Relaxed structures: BaReF6

Films of BaReF6 with (11-20) faces were cut to different thicknesses. Each has the bulk's composition, and bare surfaces. Indices refer to the conventional cell of the ordered crystal (R-3m). The in-plane lattice was held at the bulk's, and all atoms relaxed.

BaReF6 (R-3m), spin-polarized, relaxed in r2SCAN+rVV10:
{"group": "R-3m", "cell": {"a": 7.424, "c": 7.339}, "sites": [["Ba", "3a", 0, 0, 0], ["F", "18h", 0.0968, 0.5484, 0.3345], ["Re", "3b", 0, 0, 0.5]]}

The (11-20) surface of BaReF6 (R-3m), 3.7 Å film, spin-polarized, relaxed in HSE06:
8
Lattice="5.0097 0.009 0 -1.3399 6.4609 0 0 0 15.6356" pbc="T T F"
F 3.542 1.035 6.518
F 0.127 5.435 6.518
Re 2.505 0.004 7.818
F 1.365 1.614 7.818
Ba -0.67 3.23 7.818
F 2.305 4.856 7.818
F 3.542 1.035 9.117
F 0.127 5.435 9.117

The (11-20) surface of BaReF6 (R-3m), 3.7 Å film, spin-polarized, relaxed in PBEsol:
8
Lattice="4.9532 0 0 -1.3363 6.3768 0 0 0 15.6356" pbc="T T F"
F 3.55 0.994 6.515
F 0.067 5.382 6.515
Re 2.477 0 7.818
F 1.409 1.662 7.818
Ba -0.668 3.188 7.818
F 2.208 4.715 7.818
F 3.55 0.994 9.12
F 0.067 5.382 9.12

The (11-20) surface of BaReF6 (R-3m), 3.7 Å film, spin-polarized, relaxed in r2SCAN:
8
Lattice="4.9716 0.0103 0 -1.328 6.4136 0 0 0 15.6356" pbc="T T F"
F 3.596 0.968 6.519
F 0.048 5.456 6.519
Re 2.486 0.005 7.818
F 1.469 1.706 7.818
Ba -0.664 3.207 7.818
F 2.174 4.718 7.818
F 3.596 0.968 9.117
F 0.048 5.456 9.117

The (11-20) surface of BaReF6 (R-3m), 3.7 Å film, spin-polarized, relaxed in r2SCAN+rVV10:
8
Lattice="4.9353 0.0129 0 -1.3149 6.3701 0 0 0 15.6356" pbc="T T F"
F 3.6 0.941 6.52
F 0.021 5.442 6.52
Re 2.468 0.006 7.818
F 1.499 1.732 7.818
Ba -0.657 3.185 7.818
F 2.122 4.651 7.818
F 3.6 0.941 9.116
F 0.021 5.442 9.116

The (11-20) surface of BaReF6 (R-3m), 7.5 Å film, spin-polarized, relaxed in HSE06:
16
Lattice="5.0097 0.009 0 -1.3399 6.4609 0 0 0 19.3667" pbc="T T F"
F 3.69 0.915 6.458
F -0.021 5.555 6.458
Re 2.505 0.004 7.677
F 1.577 1.737 7.697
F 2.093 4.733 7.697
Ba -0.67 3.23 7.979
F 3.695 0.785 9.062
F -0.026 5.685 9.062
F 0.644 2.454 10.305
F 3.025 4.016 10.305
Ba 0 0 11.387
F 2.763 1.503 11.67
Re 1.835 3.235 11.69
F 0.907 4.967 11.67
F 0.649 2.324 12.909
F 3.02 4.146 12.909

The (11-20) surface of BaReF6 (R-3m), 7.5 Å film, spin-polarized, relaxed in PBEsol:
16
Lattice="4.9532 0 0 -1.3363 6.3768 0 0 0 19.3667" pbc="T T F"
F 3.679 0.896 6.48
F -0.062 5.481 6.48
Re 2.477 0 7.699
F 1.586 1.754 7.716
F 2.031 4.622 7.716
Ba -0.668 3.188 7.995
F 3.678 0.77 9.084
F -0.061 5.607 9.084
F 0.607 2.419 10.282
F 3.01 3.958 10.282
Ba 0 0 11.372
F 2.699 1.434 11.65
Re 1.808 3.188 11.668
F 0.918 4.943 11.65
F 0.606 2.293 12.887
F 3.011 4.084 12.887

The (11-20) surface of BaReF6 (R-3m), 7.5 Å film, spin-polarized, relaxed in r2SCAN:
16
Lattice="4.9716 0.0103 0 -1.328 6.4136 0 0 0 19.3667" pbc="T T F"
F 3.703 0.881 6.482
F -0.059 5.543 6.482
Re 2.486 0.005 7.704
F 1.618 1.775 7.721
F 2.025 4.649 7.721
Ba -0.664 3.207 7.974
F 3.697 0.765 9.09
F -0.053 5.659 9.09
F 0.611 2.452 10.277
F 3.033 3.972 10.277
Ba 0 0 11.393
F 2.689 1.443 11.646
F 0.954 4.981 11.646
Re 1.822 3.212 11.663
F 0.605 2.336 12.885
F 3.039 4.088 12.885

The (11-20) surface of BaReF6 (R-3m), 7.5 Å film, spin-polarized, relaxed in r2SCAN+rVV10:
16
Lattice="4.9353 0.0129 0 -1.3149 6.3701 0 0 0 19.3667" pbc="T T F"
F 3.693 0.868 6.496
F -0.073 5.515 6.496
Re 2.468 0.006 7.719
F 1.623 1.784 7.734
F 1.997 4.599 7.734
Ba -0.657 3.185 7.971
F 3.681 0.758 9.102
F -0.06 5.625 9.102
F 0.597 2.44 10.264
F 3.023 3.943 10.264
Ba 0 0 11.395
F 2.654 1.414 11.633
Re 1.81 3.191 11.648
F 0.966 4.969 11.633
F 0.585 2.33 12.871
F 3.036 4.053 12.871

The (11-20) surface of BaReF6 (R-3m), 11.2 Å film, spin-polarized, relaxed in HSE06:
24
Lattice="5.0097 0.009 0 -1.3399 6.4609 0 0 0 23.0979" pbc="T T F"
F 3.69 0.903 6.456
F -0.02 5.567 6.456
Re 2.505 0.004 7.695
F 1.595 1.749 7.7
F 2.075 4.721 7.7
Ba -0.67 3.23 7.875
F 3.705 0.783 9.063
F -0.035 5.687 9.063
F 0.57 2.541 10.235
F 3.1 3.929 10.235
Ba 0 0 11.549
F 2.562 1.425 11.549
Re 1.835 3.235 11.549
F 1.108 5.045 11.549
F 0.57 2.541 12.863
F 3.1 3.929 12.863
F 3.705 0.783 14.035
F -0.035 5.687 14.035
Ba -0.67 3.23 15.223
Re 2.505 0.004 15.402
F 1.595 1.749 15.398
F 2.075 4.721 15.398
F 3.69 0.903 16.641
F -0.02 5.567 16.641

The (11-20) surface of BaReF6 (R-3m), 11.2 Å film, spin-polarized, relaxed in PBEsol:
24
Lattice="4.9532 0 0 -1.3363 6.3768 0 0 0 23.0979" pbc="T T F"
F 3.677 0.886 6.498
F -0.06 5.491 6.498
Re 2.477 0 7.738
F 1.601 1.764 7.74
F 2.016 4.613 7.74
Ba -0.668 3.188 7.916
F 3.687 0.769 9.105
F -0.07 5.608 9.105
F 0.54 2.486 10.238
F 3.077 3.891 10.238
Ba 0 0 11.549
F 2.529 1.373 11.549
Re 1.808 3.188 11.549
F 1.088 5.004 11.549
F 0.54 2.486 12.86
F 3.077 3.891 12.86
F 3.687 0.769 13.992
F -0.07 5.608 13.992
Ba -0.668 3.188 15.182
Re 2.477 0 15.36
F 1.601 1.764 15.358
F 2.016 4.613 15.358
F 3.677 0.886 16.599
F -0.06 5.491 16.599

The (11-20) surface of BaReF6 (R-3m), 11.2 Å film, spin-polarized, relaxed in r2SCAN:
24
Lattice="4.9716 0.0103 0 -1.328 6.4136 0 0 0 23.0979" pbc="T T F"
F 3.7 0.87 6.498
F -0.057 5.553 6.498
Re 2.486 0.005 7.741
F 1.632 1.784 7.742
F 2.012 4.64 7.742
Ba -0.664 3.207 7.898
F 3.706 0.764 9.108
F -0.062 5.659 9.108
F 0.55 2.515 10.234
F 3.094 3.909 10.234
Ba 0 0 11.549
F 2.54 1.392 11.549
Re 1.822 3.212 11.549
F 1.104 5.032 11.549
F 0.55 2.515 12.864
F 3.094 3.909 12.864
F 3.706 0.764 13.99
F -0.062 5.659 13.99
Ba -0.664 3.207 15.2
Re 2.486 0.005 15.357
F 1.632 1.784 15.356
F 2.012 4.64 15.356
F 3.7 0.87 16.6
F -0.057 5.553 16.6

The (11-20) surface of BaReF6 (R-3m), 11.2 Å film, spin-polarized, relaxed in r2SCAN+rVV10:
24
Lattice="4.9353 0.0129 0 -1.3149 6.3701 0 0 0 23.0979" pbc="T T F"
F 3.69 0.856 6.528
F -0.07 5.527 6.528
Re 2.468 0.006 7.772
F 1.637 1.793 7.773
F 1.983 4.59 7.773
Ba -0.657 3.185 7.915
F 3.691 0.757 9.137
F -0.071 5.626 9.137
F 0.54 2.494 10.236
F 3.08 3.889 10.236
Ba 0 0 11.549
F 2.524 1.373 11.549
Re 1.81 3.191 11.549
F 1.097 5.01 11.549
F 0.54 2.494 12.862
F 3.08 3.889 12.862
F 3.691 0.757 13.961
F -0.071 5.626 13.961
Ba -0.657 3.185 15.183
Re 2.468 0.006 15.326
F 1.637 1.793 15.325
F 1.983 4.59 15.325
F 3.69 0.856 16.57
F -0.07 5.527 16.57
